Relaxed surfaces of Mn2Ga3 (P-3m1)

Miller indices refer to the conventional cell with roughly a = 4.2 Å, c = 5.1 Å. A slab's termination, or an adsorbate's site, needn't be the most stable one. Unless it was free, the lattice is the bulk crystal's, which may come from another functional.

A (01-11) slab (12 Ga and 8 Mn atoms, net moment 26.9 μB), relaxed in r2SCAN:
20
Lattice="4.2403 0 0 -2.1201 6.3073 0 0 0 25.0256" pbc="T T F"
Mn 0 5.182 7.502
Ga 2.12 3.698 7.606
Ga 0 0.262 7.693
Mn 2.12 1.313 8.596
Ga 0 2.956 8.938
Ga 0 5.548 10.164
Mn 0 0.836 10.407
Ga 2.12 2.106 11.028
Mn 0 3.438 11.602
Ga 2.12 5.105 11.929
Ga 0 1.309 13.097
Mn 2.12 2.975 13.423
Ga 0 4.308 13.998
Mn 2.12 5.578 14.619
Ga 2.12 0.866 14.861
Ga 2.12 3.458 16.087
Mn 0 5.101 16.43
Ga 2.12 6.152 17.332
Ga 0 2.716 17.42
Mn 2.12 1.232 17.524

A (11-20) slab (15 Ga and 10 Mn atoms, net moment 34.7 μB), relaxed in r2SCAN:
25
Lattice="5.1281 0 0 0 7.3444 0 0 0 22.7606" pbc="T T F"
Mn 0.691 1.23 7.027
Ga 0 3.672 7.02
Mn 4.437 6.114 7.027
Ga 3.303 1.178 7.218
Ga 1.825 6.166 7.218
Ga 0 0 9.229
Ga 1.878 2.431 9.195
Ga 3.25 4.914 9.195
Mn 4.421 2.474 9.279
Mn 0.707 4.871 9.279
Mn 0.718 1.23 11.38
Ga 3.249 1.213 11.38
Ga 0 3.672 11.38
Ga 1.879 6.131 11.38
Mn 4.41 6.114 11.38
Ga 0 0 13.531
Mn 4.421 2.474 13.482
Mn 0.707 4.871 13.482
Ga 1.878 2.431 13.565
Ga 3.25 4.914 13.565
Ga 3.303 1.178 15.542
Ga 1.825 6.166 15.542
Mn 0.691 1.23 15.733
Ga 0 3.672 15.741
Mn 4.437 6.114 15.733

A (10-10) slab (9 Ga and 6 Mn atoms, net moment 20.6 μB), relaxed in r2SCAN with the first 5 atoms held:
15
Lattice="4.2403 0 0 0 5.1281 0 0 0 24.0725" pbc="T T F"
Ga 2.12 0 10.812
Mn 0 0.716 12.036
Ga 0 3.245 12.036
Ga 2.12 1.883 13.26
Mn 2.12 4.412 13.26
Ga 0 5.092 7.068
Mn 2.12 0.711 8.297
Ga 2.12 3.288 8.418
Ga 0 1.872 9.567
Mn 0 4.424 9.59
Ga 0 0.084 14.47
Mn 2.12 0.645 15.784
Ga 2.12 3.223 15.805
Ga 0 1.797 16.76
Mn 0 4.371 16.919

A (01-12) slab (15 Ga and 10 Mn atoms, net moment 36.3 μB), relaxed in r2SCAN:
25
Lattice="4.2403 0 0 0 8.9575 0 0 0 22.9733" pbc="T T F"
Ga 2.12 6.018 6.843
Ga 2.12 0.299 7.129
Mn 0 4.589 7.06
Mn 0 7.366 7.239
Ga 2.12 2.971 7.47
Ga 0 0.122 9.149
Ga 0 3.107 9.203
Mn 2.12 7.553 9.207
Ga 0 5.938 9.502
Mn 2.12 1.454 9.561
Ga 2.12 6.115 11.342
Mn 0 1.544 11.374
Ga 2.12 3.011 11.487
Mn 0 4.478 11.599
Ga 2.12 8.864 11.632
Mn 2.12 4.568 13.412
Ga 0 0.084 13.472
Ga 0 2.914 13.77
Ga 0 5.899 13.825
Mn 2.12 7.426 13.766
Ga 2.12 3.051 15.504
Mn 0 7.613 15.734
Ga 2.12 5.722 15.844
Mn 0 1.432 15.913
Ga 2.12 0.004 16.13

A (10-12) slab (30 Ga and 20 Mn atoms, net moment 70.2 μB), relaxed in r2SCAN with the first 20 atoms held:
50
Lattice="8.4806 0 0 0 8.9575 0 0 0 24.8198" pbc="T T F"
Ga 2.12 8.882 10.53
Ga 6.36 8.882 10.53
Mn 2.12 6.465 11.345
Mn 6.36 6.465 11.345
Ga 0 2.006 11.373
Ga 4.24 2.006 11.373
Ga 2.12 3.79 11.79
Ga 6.36 3.79 11.79
Mn 0 8.289 11.818
Mn 4.24 8.289 11.818
Ga 0 5.872 12.632
Ga 4.24 5.872 12.632
Mn 0 3.454 13.447
Mn 4.24 3.454 13.447
Ga 2.12 7.953 13.475
Ga 6.36 7.953 13.475
Ga 0 0.779 13.892
Ga 4.24 0.779 13.892
Mn 2.12 5.278 13.92
Mn 6.36 5.278 13.92
Mn 6.397 3.478 7.092
Ga 8.368 7.974 7.125
Mn 8.426 5.412 7.466
Ga 6.506 0.778 7.615
Ga 2.11 0.313 7.719
Ga 4.127 2.779 7.91
Ga 0.135 2.914 8.198
Ga 6.359 5.197 9.027
Mn 4.26 0.469 9.161
Ga 1.93 4.946 9.164
Mn 0.025 0.606 9.303
Ga 4.143 6.861 9.418
Mn 2.215 2.347 9.577
Ga 8.452 6.88 9.631
Mn 6.327 2.38 9.689
Mn 4.221 4.342 10.198
Ga 6.364 2.648 14.514
Mn 4.233 7.302 14.871
Ga 2.14 3.002 15.097
Mn 2.11 0.522 15.617
Ga 0.066 5.073 15.587
Mn 6.292 0.333 15.668
Ga 4.159 4.935 15.844
Ga 1.933 6.881 16.033
Mn 4.421 2.337 16.12
Mn 8.347 2.255 16.097
Ga 6.496 6.77 16.112
Ga 8.461 8.524 16.614
Ga 6.452 4.056 16.876
Ga 4.184 8.918 16.918

A (02-21) slab (36 Ga and 24 Mn atoms, net moment 82.1 μB), relaxed in r2SCAN:
60
Lattice="4.2403 0 0 0 21.7876 0 0 0 24.6518" pbc="T T F"
Ga 0 21.673 7.096
Ga 2.12 3.621 7.741
Ga 0 14.638 7.833
Mn 2.12 1.033 8.029
Mn 0 5.079 8.02
Mn 2.12 16.057 8.087
Mn 0 11.997 8.203
Ga 2.12 6.35 8.582
Ga 2.12 13.426 8.62
Ga 0 17.352 8.611
Ga 0 2.53 8.768
Ga 2.12 20.478 8.971
Ga 0 9.601 9.086
Mn 2.12 11.022 9.592
Mn 0 0.139 9.7
Mn 0 7.153 9.718
Mn 2.12 18.087 9.79
Ga 2.12 1.185 10.621
Ga 2.12 8.657 10.569
Ga 0 19.564 10.608
Ga 0 4.727 10.674
Ga 2.12 15.64 10.712
Ga 0 11.873 10.774
Mn 2.12 6.216 11.339
Mn 2.12 13.182 11.378
Mn 0 17.116 11.377
Mn 0 2.327 11.498
Ga 2.12 3.839 12.257
Ga 0 7.308 12.289
Ga 0 14.72 12.263
Ga 2.12 10.781 12.389
Ga 2.12 18.193 12.362
Ga 0 21.662 12.395
Mn 2.12 1.387 13.154
Mn 2.12 8.385 13.275
Mn 0 12.319 13.274
Mn 0 19.285 13.312
Ga 0 9.861 13.939
Ga 2.12 13.628 13.878
Ga 0 2.529 14.031
Ga 2.12 5.937 14.044
Ga 2.12 20.774 13.978
Ga 0 16.844 14.083
Mn 0 7.414 14.862
Mn 2.12 18.348 14.933
Mn 2.12 3.574 14.952
Mn 0 14.48 15.06
Ga 2.12 15.9 15.566
Ga 0 5.024 15.681
Ga 2.12 1.184 15.884
Ga 2.12 8.149 16.041
Ga 0 12.076 16.032
Ga 0 19.151 16.07
Mn 2.12 13.505 16.449
Mn 0 2.68 16.623
Mn 0 9.444 16.565
Mn 2.12 20.422 16.632
Ga 2.12 10.863 16.818
Ga 0 0.093 16.911
Ga 2.12 3.829 17.556
